Relaxed structures: InAs0.375Sb0.625/In0.375Al0.5625Ga0.0625As0.25Sb0.75 on InAs0.375Sb0.625(001)

Each layer is strained to the substrate's lattice, and an alloy is one quasirandom cell.

Bulk In0.375Al0.5625Ga0.0625As0.25Sb0.75, strained in its (001) plane (9 Al, 4 As, 1 Ga, 6 In and 12 Sb atoms), relaxed in r2SCAN+rVV10:
32
Lattice="8.9972 0 0 0 8.9972 0 0 0 11.9544" pbc="T T T"
In 4.511 4.622 0.711
In 4.584 8.872 0.793
Al 8.983 4.539 0.855
In 8.888 8.949 0.945
Sb 2.214 4.525 2.344
Sb 6.781 4.522 2.368
Sb 2.299 8.98 2.438
As 6.673 8.97 2.469
Al 6.634 2.171 3.768
Ga 2.348 2.279 3.823
Al 6.645 6.824 3.781
Al 2.358 6.726 3.86
As 4.51 2.335 5.147
As 4.519 6.66 5.121
Sb 8.989 2.234 5.23
Sb 8.985 6.763 5.169
Al 4.517 4.519 6.476
In 4.498 8.983 6.543
Al 8.991 4.545 6.665
Al 0.008 8.95 6.688
Sb 2.305 4.599 8.066
Sb 6.7 4.606 8.059
Sb 2.203 8.894 8.181
Sb 6.802 8.895 8.172
In 6.77 2.287 9.629
In 2.228 2.27 9.666
Al 2.357 6.727 9.744
Al 6.648 6.716 9.724
As 4.518 6.764 11.072
Sb 4.518 2.229 11.233
Sb 8.985 6.67 11.179
Sb 8.977 2.319 11.35

A superlattice of the two layers (13 Al, 18 As, 2 Ga, 33 In and 30 Sb atoms), relaxed in r2SCAN:
96
Lattice="8.9972 0 0 0 8.9972 0 0 0 37.0075" pbc="T T T"
In 4.405 0.036 0.695
In 4.436 4.463 0.679
In 0.123 0.017 0.905
In 0.093 4.481 0.857
As 2.316 4.476 2.328
As 2.326 0.022 2.378
Sb 6.703 0.029 2.351
Sb 6.709 4.472 2.356
In 2.352 6.737 3.811
In 2.294 2.261 3.886
In 6.634 6.751 3.97
In 6.724 2.248 4.053
As 0.041 2.253 5.415
As 4.469 2.254 5.472
Sb 0.03 6.746 5.46
As 4.455 6.745 5.464
In 4.483 0.002 6.932
In 4.486 4.498 6.938
In 0.013 0.122 7.015
In 0.012 4.378 7.022
Sb 2.279 0.042 8.66
Sb 6.718 0.04 8.666
Sb 2.28 4.459 8.665
Sb 6.717 4.462 8.671
In 6.748 6.75 10.322
In 2.251 6.752 10.266
In 2.358 2.249 10.388
In 6.63 2.25 10.435
As 4.46 2.247 12.001
Sb 0.029 2.254 11.974
Sb 0.037 6.748 11.979
Sb 4.464 6.755 11.989
In 4.407 0.104 13.591
In 4.391 4.399 13.573
In 0.111 0.007 13.653
In 0.121 4.497 13.665
As 2.27 0.037 15.204
Sb 6.747 0.043 15.188
As 2.284 4.471 15.222
Sb 6.728 4.466 15.158
In 2.326 6.766 16.658
In 2.234 2.241 16.763
In 6.658 6.741 16.774
In 6.783 2.27 16.887
As 4.487 2.229 18.232
Sb 0.014 6.681 18.339
As 4.472 6.773 18.251
As 0.023 2.307 18.368
In 4.553 0.019 19.741
In 4.482 4.485 19.652
Al 0.007 4.378 19.759
In 8.914 0.085 19.904
Sb 2.199 4.464 21.307
Sb 6.79 4.467 21.279
Sb 2.299 0.034 21.428
As 6.672 0.028 21.404
Al 6.65 6.821 22.677
Al 6.636 2.177 22.766
Al 2.353 6.716 22.779
Ga 2.344 2.284 22.858
As 4.524 6.657 24.055
Sb 8.98 6.76 24.117
As 4.518 2.337 24.16
Sb 8.98 2.235 24.25
Al 4.52 4.532 25.463
In 4.5 8.967 25.536
Al 8.986 4.558 25.659
Al 0.003 8.935 25.679
Sb 2.304 4.606 27.066
Sb 6.698 4.615 27.061
Sb 2.198 8.887 27.188
Sb 6.805 8.886 27.181
In 6.771 2.291 28.642
In 2.225 2.274 28.688
Al 6.647 6.711 28.742
Al 2.354 6.722 28.764
As 4.52 6.757 30.094
Sb 8.975 6.655 30.21
Sb 4.523 2.231 30.266
Sb 8.968 2.332 30.393
In 4.518 4.628 31.714
In 4.587 8.86 31.783
Al 8.97 4.549 31.885
In 8.873 8.939 31.924
Sb 2.225 4.545 33.358
Sb 6.763 4.537 33.428
Sb 2.287 8.955 33.408
As 6.673 8.95 33.481
Al 6.62 2.144 34.791
Ga 2.351 2.257 34.775
Al 2.362 6.743 34.904
Al 6.629 6.843 34.88
As 4.469 2.238 36.144
Sb 0.021 2.223 36.172
Sb 0.013 6.771 36.245
As 4.484 6.758 36.232
